Relaxed structures: amorphous Zn45Ge30W14In11 oxide

A learned potential made each cell by melting and quenching, and DFT then relaxed it at 0 K.

A cell of the glass, with its volume free (Ge12In4O62W5Zn17), relaxed in r2SCAN+rVV10:
100
Lattice="10.8021 0 0 0 10.8021 0 0 0 10.8021" pbc="T T T"
Ge 3.863 9 0.026
W 1.868 0.858 0.142
O 7.738 2.114 0.278
O 3.686 4.276 0.293
O 0.418 6.912 0.352
O 9.082 10.468 0.473
Zn 5.195 1.393 0.657
O 1.268 10.044 0.69
O 5.789 6.763 0.865
O 8.857 4.208 1.048
O 0.523 1.73 1.053
Zn 0.027 3.651 1.07
O 3.278 1.328 1.253
Ge 7.324 7.432 1.354
O 4.023 9.438 1.709
In 4.451 5.488 1.93
Ge 1.184 6.378 1.879
O 6.937 9.062 1.95
Zn 7.927 10.63 2.139
W 7.761 3.273 2.192
O 6.36 4.493 2.242
O 2.846 6.758 2.15
Zn 0.057 10.753 2.202
O 5.966 2.069 2.28
O 0.887 4.731 2.319
O 8.399 1.58 2.73
O 8.19 6.852 2.835
Zn 5.28 8.575 2.849
Zn 3.2 10.798 2.884
O 3.694 3.796 3.151
O 0.411 7.378 3.216
O 9.44 10.097 3.34
O 5.324 6.746 3.538
O 1.442 0.275 3.588
Ge 4.858 2.567 3.58
O 8.396 3.942 3.71
Zn 7.039 5.631 3.886
In 9.267 8.207 4.038
O 4.388 0.96 4.152
Zn 2.356 4.213 4.51
Zn 8.846 0.852 4.627
O 4.922 9.351 4.657
O 10.361 2.075 4.808
O 5.808 3.262 4.886
Ge 1.011 7.026 4.901
Ge 1.097 1.219 5.063
O 0.892 5.291 5.172
O 2.248 2.5 5.436
In 4.648 7.381 5.355
O 6.969 0.625 5.475
O 2.534 7.574 5.474
Ge 5.252 0.022 5.611
Zn 10.307 3.894 5.569
O 7.888 7.839 5.67
O 10.628 8.073 5.662
O 6.335 5.769 5.826
O 3.7 5.191 5.854
O 8.896 5.177 6.05
Ge 5.23 4.384 6.097
O 9.229 10.488 6.315
O 1.261 0.26 6.527
O 4.226 0.742 6.901
W 8.081 6.519 6.873
Zn 0.079 9.598 7.049
O 6.107 9.784 7.13
Ge 7.692 10.63 7.118
Zn 2.839 6.478 7.226
O 4.331 7.813 7.347
Zn 2.5 1.768 7.374
O 0.2 3.389 7.38
O 5.495 3.656 7.614
O 9.318 7.082 7.986
O 7.166 1.219 8.241
O 3.047 3.53 8.337
O 6.815 6.609 8.318
Zn 7.094 3.115 8.427
O 1.348 6.396 8.385
Zn 1.457 4.507 8.559
In 5.1 0.101 8.704
O 8.593 4.222 8.71
Ge 5.22 7.217 8.733
Ge 10.032 3.194 8.815
O 8.264 9.915 8.789
O 4.236 5.775 8.901
O 0.258 8.892 8.991
O 9.569 1.543 9.194
O 1.706 1.405 9.271
W 4.473 3.925 9.535
Zn 9.181 8.373 9.506
O 4.763 2.083 9.681
Ge 1.182 7.576 9.696
O 5.312 8.61 9.812
O 0.267 3.946 9.999
O 6.229 4.298 10.012
O 3.434 10.479 9.984
W 8.143 0.646 10.087
O 2.85 7.736 10.215
Zn 7.962 5.268 10.288
O 6.352 0.095 10.496
O 8.358 7.145 10.764

A cell of the glass, with its volume free (Ge11In4O63W6Zn17), relaxed in r2SCAN+rVV10:
101
Lattice="10.8521 0 0 0 10.8521 0 0 0 10.8521" pbc="T T T"
Ge 10.608 9.194 0.006
O 3.204 8.779 0.352
O 2.977 5.855 0.796
O 5.357 4.855 0.869
O 7.287 6.943 0.922
Ge 3.684 0.753 0.979
O 9.472 2.402 1.146
O 4.482 2.291 1.223
Zn 10.198 4.34 1.282
W 2.266 7.633 1.305
O 0.804 8.943 1.403
W 0.435 1.498 1.478
O 7.442 9.705 1.566
Zn 7.332 5.094 1.689
O 2.134 0.662 1.761
O 4.809 10.48 1.791
O 7.111 1.663 1.904
Ge 7.775 8.055 2.22
Ge 6.434 0.143 2.324
O 0.821 2.993 2.299
Ge 4.45 5.497 2.313
O 4.093 7.282 2.285
O 10.466 0.352 2.577
O 9.028 4.706 2.696
O 9.41 7.917 2.776
Zn 8.611 2.634 2.969
O 3.21 4.67 3.128
O 1.652 7.388 3.144
O 6.073 5.15 3.232
Zn 4.888 8.764 3.334
O 6.599 7.858 3.492
Zn 10.052 9.571 3.596
Zn 9.757 5.973 3.911
O 6.092 10.527 3.999
O 7.623 2.874 4.543
O 4.787 3.252 4.645
O 3.489 9.084 4.6
Ge 6.358 4.04 4.676
Zn 2.466 5.236 4.704
Ge 2.007 8.163 4.696
O 8.771 10.505 4.746
O 0.514 4.79 4.786
O 0.65 9.308 5.003
O 10.159 2.241 5.212
O 8.935 6.896 5.269
Zn 7.015 6.971 5.252
Ge 7.185 10.207 5.399
O 4.115 0.886 5.509
O 2.062 2.708 5.569
O 2.219 6.87 5.846
O 6.536 5.221 5.945
W 0.359 3.41 6.007
W 3.888 2.525 6.105
O 6.77 8.704 6.129
Zn 8.921 1.157 6.198
Zn 3.783 10.007 6.265
O 3.39 4.682 6.451
O 7.143 0.546 6.71
Ge 0.419 9.658 6.82
O 9.957 4.524 6.898
Zn 9.682 6.503 6.889
O 4.844 7.191 6.907
O 5.641 2.837 6.98
O 2.063 10.13 7.214
O 10.192 0.091 7.309
O 10.761 8.073 7.308
W 3.525 6.198 7.584
O 0.721 2.824 7.812
Zn 6.121 4.49 7.816
O 3.539 1.991 7.864
Zn 6.007 8.482 7.905
O 4.758 10.015 7.975
In 5.673 1.122 8.293
O 2.86 7.686 8.541
O 1.749 5.489 8.596
O 7.186 5.792 8.722
O 4.505 5.335 8.786
Zn 0.836 7.363 8.837
In 10.105 4.035 8.94
O 9.75 6.234 8.913
O 8.95 2.338 9.003
Zn 10.222 0.809 9.114
Zn 2.131 2.142 9.164
In 2.943 9.683 9.155
O 7.263 8.207 9.344
O 0.826 9.385 9.487
O 5.996 3.053 9.734
W 8.208 6.597 9.944
O 6.707 0.474 9.958
O 3.464 0.614 10.103
O 3.004 3.639 10.233
Ge 1.956 5.159 10.334
Zn 7.704 9.777 10.347
O 0.73 1.487 10.45
O 0.442 4.308 10.629
O 9.513 10.569 10.648
In 7.768 2.108 10.699
Ge 4.683 3.501 10.802
O 8.463 4.907 10.831
O 1.118 6.886 10.842
O 9.411 7.911 10.773

A cell of the glass, with its volume free (Ge12In4O62W5Zn17), relaxed in r2SCAN+rVV10:
100
Lattice="10.9704 0 0 0 10.9704 0 0 0 10.9704" pbc="T T T"
O 6.635 3.061 0.023
O 7.915 6.099 0.069
O 2.419 1.011 0.199
W 3.796 10.92 0.275
Zn 0.491 0.842 0.72
O 3.453 3.641 0.77
In 6.376 4.961 0.771
O 2.627 6.395 0.844
O 9.866 2.169 0.934
In 1.398 8.279 0.982
O 8.333 10.664 0.962
O 3.358 9.402 1.063
Zn 6.12 1.718 1.372
O 10.915 6.417 1.392
O 0.428 10.017 1.539
Zn 9.006 6.433 1.572
O 5.877 6.785 1.955
O 4.405 0.858 2.082
O 8.937 8.247 2.366
Ge 9.11 1.998 2.477
O 1.506 4.26 2.577
O 5.506 4.361 2.586
W 8.258 9.833 2.639
O 1.082 1.516 2.696
O 7.414 2.274 2.661
O 6.502 9.691 2.712
Zn 3.611 3.711 2.788
Ge 0.939 5.96 2.756
O 1.657 7.545 2.997
O 9.387 0.388 3.211
O 8.385 5.396 3.29
Zn 0.682 10.646 3.297
Ge 0.689 2.981 3.514
W 5.131 6.309 3.513
O 9.902 3.128 3.583
O 3.519 5.532 3.739
Ge 3.824 0.661 3.766
Zn 7.014 3.849 3.822
O 2.631 10.331 3.994
O 4.642 8.024 4.087
O 3.31 2.315 4.212
O 0.101 5.625 4.3
Zn 2.777 8.32 4.306
O 8.203 9.732 4.617
Ge 9.352 5.638 4.703
O 5.247 0.331 4.768
O 6.259 5.897 4.82
In 6 9.41 4.912
O 10.917 10.448 5.109
O 1.014 3.085 5.251
O 6.063 3.273 5.306
O 8.066 1.296 5.504
O 9.597 7.203 5.608
W 9.262 0.037 5.83
O 1.607 8.187 5.876
Zn 6.187 1.593 6.039
Ge 2.547 2.525 6.026
Zn 1.701 10.164 6.013
O 9.066 4.555 6.111
O 2.816 0.799 6.321
Zn 5.371 4.606 6.423
Ge 0.282 7.191 6.399
O 6.57 8.145 6.427
O 4.172 9.204 6.624
O 3.561 3.766 6.664
O 10.199 1.227 7.004
Zn 10.926 3.858 7.009
O 0.842 5.643 6.96
O 4.378 6.238 7.011
Zn 8.41 8.002 7.085
O 8.7 9.966 7.139
Ge 5.043 7.82 7.323
Zn 2.699 5.346 7.444
O 1.443 2.594 7.631
Zn 3.977 10.914 7.573
O 5.766 0.757 7.809
Ge 8.257 4.711 7.784
O 10.544 8.079 7.793
O 6.741 3.844 7.963
O 1.16 10.454 8.01
O 7.986 6.397 8.12
Ge 0.554 1.185 8.188
O 9.582 3.871 8.583
O 5.42 8.033 9.012
Ge 0.413 9.096 8.965
In 6.452 2.108 9.216
O 2.314 4.88 9.298
Zn 5.823 9.975 9.257
O 8.304 1.092 9.482
O 3.81 10.416 9.465
Zn 7.094 7.235 9.739
O 7.556 9.229 9.653
O 0.144 1.501 9.808
O 1.543 8.231 9.888
O 10.229 9.864 10.019
Zn 9.521 2.623 10.055
Ge 8.615 10.491 10.174
O 4.955 5.548 10.269
O 5.628 0.511 10.825
W 3.281 5.121 10.76

A cell of the glass, with its volume free (Ge11In4O63W6Zn17), relaxed in r2SCAN+rVV10:
101
Lattice="10.8863 0 0 0 10.8863 0 0 0 10.8863" pbc="T T T"
O 8.938 1.134 0.044
O 2.901 10.681 0.034
O 5.014 8.638 0.073
O 2.184 7.785 0.18
O 1.652 2.01 0.317
Zn 7.163 0.545 0.546
Ge 2.984 6.152 0.666
O 1.64 4.984 0.89
O 9.761 8.373 0.92
Zn 9.774 10.394 1.066
In 9.323 2.689 1.376
Zn 3.234 1.198 1.515
O 7.224 7.293 1.594
Zn 6.267 9.035 1.637
O 0.787 10.03 1.888
O 9.503 5.672 2.009
Ge 8.884 7.34 2.041
O 5.713 4.836 2.062
O 7.471 2.864 2.232
O 3.636 6.554 2.218
O 4.424 2.456 2.273
O 6.896 10.787 2.354
O 9.376 0.75 2.634
Zn 5.633 6.7 2.654
O 10.709 3.365 2.767
O 3.496 10.446 2.81
O 1.785 1.42 3.04
W 5.839 3.325 2.95
Ge 10.423 4.987 3.341
W 1.711 10.173 3.363
O 5.724 8.595 3.477
O 9.171 8.039 3.662
Ge 7.881 0.75 3.753
Zn 2.674 5.986 3.771
O 0.725 6.121 3.914
O 1.893 8.494 3.94
Zn 10.603 1.726 3.985
O 6.284 1.592 4.119
In 5.204 10.614 4.068
O 2.445 4.06 4.233
O 6.903 6.147 4.313
Ge 2.465 2.324 4.388
Zn 0.049 7.919 4.459
O 5.528 4.051 4.63
Zn 7.398 8.402 4.589
O 0.503 10.733 4.632
O 9.443 4.689 4.801
O 8.852 1.812 4.873
O 3.799 1.427 5.04
O 7.535 10.346 5.032
O 4.05 6.454 5.078
O 1.033 2.313 5.566
W 5.701 6.176 5.668
O 4.687 9.731 5.913
Zn 4.884 2.771 5.992
Zn 1.653 4.186 6.103
Ge 9.515 5.485 6.339
O 6.292 7.714 6.282
Zn 8.214 2.769 6.403
O 9.003 7.157 6.392
O 0.521 8.106 6.378
O 2.241 10.467 6.702
In 0.356 0.661 6.773
Zn 8.061 0.1 6.865
O 3.312 3.65 6.884
O 0.355 5.392 6.902
O 9.79 10.049 6.926
O 6.39 2.469 7.091
O 8.5 4.526 7.343
O 5.67 5.253 7.303
Ge 9.789 8.401 7.428
W 3.822 10.097 7.406
O 9.541 1.733 7.5
Ge 1.169 6.922 7.505
O 2.809 6.628 7.639
O 4.338 0.807 8.037
Zn 2.906 2.38 8.299
O 8.26 8.669 8.396
O 5.396 9.136 8.38
O 7.107 0.47 8.493
In 3.822 5.012 8.488
O 1.412 1.216 8.603
Zn 7.137 5.014 8.665
O 10.837 7.54 8.734
O 2.883 9.113 8.801
W 6.11 1.971 8.985
O 4.632 3.115 9.114
O 1.907 4.03 9.131
Zn 9.296 2.159 9.294
W 6.748 8.516 9.391
O 7.402 3.187 9.515
O 6.794 6.737 9.536
Ge 1.403 0.51 10.192
O 0.12 10.25 10.233
O 4.121 5.869 10.318
O 10.29 3.504 10.539
Ge 3.404 8.99 10.474
O 5.614 1.174 10.565
Ge 1.149 3.702 10.64
Zn 0.319 8.293 10.573
O 7.364 9.495 10.779
